Relaxed structures: Pnma SrCO3(101) on P42/nmc ZrO2(100)

1 cell of SrCO3(101) on 3 of ZrO2(100), with [010] along [001]; the film is strained by +5.0% and +1.8% in the plane and −1.5% along its normal. The learned potential PET-MAD placed the film on the substrate, for up to three pairs of terminations. DFT then relaxed up to 6 Å on each side of the interface, with the rest of the substrate held and the rest of the film rigid, and the same atoms of each slab alone.

The interface (16 C, 114 O, 16 Sr and 33 Zr atoms), relaxed in r2SCAN+rVV10:
179
Lattice="0 5.2012 0 -10.7875 0 0 0 0 51.2" pbc="T T F"
O -8.991 0.977 6.64
O -5.395 0.977 6.64
O -1.799 0.977 6.64
O -8.99 3.428 6.695
O -5.395 3.428 6.695
O -1.799 3.428 6.695
Zr -7.192 2.107 6.98
Zr -3.596 2.107 6.98
Zr 0 2.107 6.98
Zr -8.989 4.759 8.245
Zr -5.393 4.759 8.245
Zr -1.797 4.759 8.245
O -10.786 0.749 8.499
O -7.19 0.749 8.499
O -3.594 0.749 8.499
O -7.193 3.389 8.533
O -3.597 3.389 8.533
O -0.001 3.389 8.533
O -8.992 4.185 10.309
O -5.396 4.185 10.309
O -1.8 4.185 10.309
O -8.989 1.598 10.464
O -5.393 1.598 10.464
O -1.797 1.598 10.464
Zr -10.785 2.546 10.467
Zr -7.189 2.546 10.467
Zr -3.593 2.546 10.467
Zr -8.99 0 12.151
Zr -5.394 0 12.151
Zr -1.798 0 12.151
O -7.192 1.041 12.151
O -3.596 1.041 12.151
O 0 1.041 12.151
O -7.192 3.642 12.151
O -3.596 3.642 12.151
O 0 3.642 12.151
O -8.99 1.559 13.949
O -5.394 1.559 13.949
O -1.798 1.559 13.949
Zr -7.192 2.601 13.949
Zr -3.596 2.601 13.949
Zr 0 2.601 13.949
O -8.99 4.16 13.949
O -5.394 4.16 13.949
O -1.798 4.16 13.949
Zr -8.99 0 15.747
Zr -5.394 0 15.747
Zr -1.798 0 15.747
O -7.192 1.041 15.747
O -3.596 1.041 15.747
O 0 1.041 15.747
O -7.192 3.642 15.747
O -3.596 3.642 15.747
O 0 3.642 15.747
O -8.99 1.559 17.545
O -5.394 1.559 17.545
O -1.798 1.559 17.545
Zr -7.192 2.601 17.545
Zr -3.596 2.601 17.545
Zr 0 2.601 17.545
O -8.99 4.16 17.545
O -5.394 4.16 17.545
O -1.798 4.16 17.545
Zr -8.99 0 19.343
Zr -5.394 0 19.343
Zr -1.798 0 19.343
O -7.192 1.041 19.343
O -3.596 1.041 19.343
O 0 1.041 19.343
O -7.192 3.642 19.343
O -3.596 3.642 19.343
O 0 3.642 19.343
O -8.991 1.542 21.113
O -5.38 1.593 21.082
O -1.811 1.609 21.057
Zr -7.184 2.536 21.057
Zr -0.015 2.549 21.066
Zr -3.591 2.592 21.07
O -9.015 4.133 21.134
O -5.33 4.197 21.172
O -1.836 4.213 21.18
O -7.178 0.894 22.937
O -0.021 0.906 22.946
O -7.141 3.518 22.876
O -0.087 3.513 22.929
O -3.56 3.479 23.016
Zr -9 4.99 23.035
O -3.588 0.843 23.054
Zr -5.409 4.927 23.162
Zr -1.777 4.916 23.217
Zr -7.265 2.306 24.517
O -8.977 3.67 24.541
Zr -3.549 2.243 24.598
Zr -10.704 2.32 24.563
O -9.003 1.151 24.743
O -1.726 1.18 24.846
O -5.486 3.654 24.771
O -5.456 1.143 24.869
O -1.748 3.69 24.906
O -7.834 2.816 26.732
O -3.714 2.764 26.761
O -10.08 3.062 26.849
C -8.886 3.54 27.033
Sr -5.848 4.484 26.972
O -3.651 0.562 27.088
C -4.25 1.67 27.236
Sr -1.669 4.265 27.323
O -8.693 4.639 27.648
O -5.397 1.743 27.792
O -0.794 1.204 28.525
Sr -9.116 1.401 29.146
C -1.848 1.445 29.226
O -2.26 2.657 29.407
O -5.538 4.164 29.473
O -2.522 0.464 29.716
C -6.698 4.135 30.013
Sr -4.911 1.53 30.181
O -7.282 0.04 30.343
O -7.261 3.004 30.294
O -10.386 2.557 31.199
O -10.37 0.323 31.286
Sr -1.854 4.055 31.537
C -0.108 1.452 31.632
O -4.468 5.159 32.017
O -4.27 2.943 32.183
O -1.171 1.469 32.364
Sr -8.446 4.063 32.389
C -4.891 4.045 32.492
O -7.985 1.461 33.127
O -5.887 4.044 33.311
C -8.984 1.465 33.942
Sr -5.428 1.451 34.047
O -1.919 4.036 34.065
O -9.599 2.57 34.253
O -9.419 0.355 34.416
Sr -1.239 1.486 34.847
C -2.982 4.067 34.795
O -3.571 5.177 35.089
O -3.424 2.961 35.286
O -6.875 2.553 35.922
O -6.734 0.331 36.11
C -7.32 1.442 36.404
Sr -9.063 4.026 36.351
O -0.897 5.159 36.781
O -0.699 2.943 36.948
O -8.387 1.469 37.129
Sr -4.875 4.063 37.154
C -1.319 4.045 37.256
O -4.414 1.461 37.892
O -2.316 4.044 38.075
C -5.413 1.465 38.706
Sr -1.857 1.451 38.812
O -9.135 4.036 38.83
O -6.028 2.57 39.018
O -5.848 0.355 39.18
Sr -8.455 1.486 39.611
C -10.198 4.067 39.559
O -10.71 5.2 39.905
O -10.706 2.964 39.995
O -3.114 0.347 40.846
O -3.172 2.579 40.769
C -3.685 1.459 41.136
Sr -5.405 4.035 41.103
O -7.887 2.959 41.635
O -7.913 5.182 41.616
O -4.829 1.453 41.744
C -8.441 4.068 41.998
Sr -1.258 4.061 42.091
O -9.462 4.062 42.773
O -0.591 1.461 43.126
Sr -8.833 1.46 43.495
C -1.81 1.452 43.595
O -5.285 4.046 43.689
O -2.4 0.34 43.834
O -2.444 2.555 43.751
Sr -4.78 1.44 44.14
C -6.465 4.045 44.263
O -6.995 2.912 44.54
O -7.007 5.174 44.526

The strained slab of Pnma SrCO3(101) alone (16 C, 48 O and 16 Sr atoms), relaxed in r2SCAN+rVV10:
80
Lattice="0 5.2012 0 -10.7875 0 0 0 0 32" pbc="T T F"
O -3.287 0.329 7.079
O -3.292 2.593 7.07
C -3.826 1.461 7.344
Sr -5.523 4.064 7.444
O -7.859 2.952 7.833
O -7.891 5.17 7.769
O -5.009 1.46 7.915
C -8.484 4.059 8.015
Sr -1.46 4.055 8.109
O -9.693 4.055 8.511
O -0.834 1.455 8.834
Sr -9.041 1.449 9.506
C -1.857 1.452 9.61
O -5.471 4.054 9.846
O -2.388 0.336 9.988
O -2.404 2.565 9.975
Sr -4.889 1.469 10.487
C -6.613 4.051 10.458
O -7.132 2.929 10.821
O -7.181 5.165 10.754
O -10.389 2.564 11.618
O -10.364 0.325 11.675
C -0.102 1.449 12.03
Sr -1.843 4.042 12.007
O -4.469 5.144 12.412
O -4.271 2.928 12.579
O -1.172 1.454 12.76
Sr -8.447 4.048 12.785
C -4.892 4.03 12.888
O -7.986 1.446 13.523
O -5.888 4.029 13.706
C -8.985 1.45 14.338
Sr -5.429 1.436 14.443
O -1.92 4.021 14.461
O -9.6 2.555 14.649
O -9.42 0.34 14.812
Sr -1.24 1.471 15.242
C -2.983 4.052 15.191
O -3.572 5.162 15.485
O -3.425 2.946 15.681
O -6.876 2.538 16.318
O -6.735 0.316 16.506
Sr -9.064 4.011 16.747
C -7.321 1.427 16.8
O -0.898 5.144 17.177
O -0.7 2.928 17.343
O -8.388 1.454 17.524
Sr -4.876 4.048 17.55
C -1.32 4.03 17.652
O -4.415 1.446 18.287
O -2.317 4.029 18.471
C -5.414 1.45 19.102
Sr -1.858 1.436 19.207
O -9.136 4.021 19.225
O -6.029 2.555 19.414
O -5.849 0.34 19.576
Sr -8.456 1.471 20.007
C -10.199 4.052 19.955
O -10.711 5.185 20.301
O -10.707 2.949 20.391
O -3.115 0.332 21.241
O -3.173 2.564 21.165
C -3.686 1.444 21.532
Sr -5.406 4.02 21.499
O -7.888 2.943 22.03
O -7.914 5.167 22.012
O -4.83 1.438 22.14
C -8.442 4.053 22.393
Sr -1.259 4.045 22.487
O -9.463 4.047 23.169
O -0.592 1.446 23.522
Sr -8.834 1.445 23.891
C -1.812 1.436 23.991
O -2.445 2.54 24.147
O -5.286 4.031 24.085
O -2.401 0.325 24.229
Sr -4.781 1.425 24.536
C -6.466 4.029 24.659
O -6.996 2.897 24.936
O -7.008 5.159 24.922
